Relaxed crystal structures

Zr3P (Pnma), relaxed in r2SCAN:
{"group": "Pnma", "cell": {"a": 6.857, "b": 8.369, "c": 5.557}, "sites": [["Zr", "4c", 0.0247, 0.25, 0.1205], ["Zr", "8d", 0.1885, 0.0444, 0.6342], ["P", "4c", 0.3894, 0.25, 0.9119]]}

ScHf2P (Pnma), relaxed in r2SCAN:
{"group": "Pnma", "cell": {"a": 6.597, "b": 8.36, "c": 5.683}, "sites": [["Sc", "4c", 0.0281, 0.25, 0.1463], ["Hf", "8d", 0.1897, 0.0494, 0.634], ["P", "4c", 0.3799, 0.25, 0.9166]]}

YMoB2 (Pnma), relaxed in r2SCAN:
{"group": "Pnma", "cell": {"a": 6.001, "b": 5.387, "c": 6.539}, "sites": [["Y", "4c", 0.0144, 0.25, 0.6608], ["Mo", "4c", 0.1804, 0.25, 0.1895], ["B", "8d", 0.3735, 0.0766, 0.468]]}

Zr3Si (Pnma), relaxed in r2SCAN:
{"group": "Pnma", "cell": {"a": 6.997, "b": 8.518, "c": 5.613}, "sites": [["Zr", "4c", 0.0245, 0.25, 0.1194], ["Zr", "8d", 0.1856, 0.0426, 0.6383], ["Si", "4c", 0.3872, 0.25, 0.9145]]}

Zr3As (Pnma), relaxed in r2SCAN:
{"group": "Pnma", "cell": {"a": 6.909, "b": 8.604, "c": 5.637}, "sites": [["Zr", "4c", 0.0247, 0.25, 0.1222], ["Zr", "8d", 0.1926, 0.0409, 0.6303], ["As", "4c", 0.3934, 0.25, 0.9067]]}
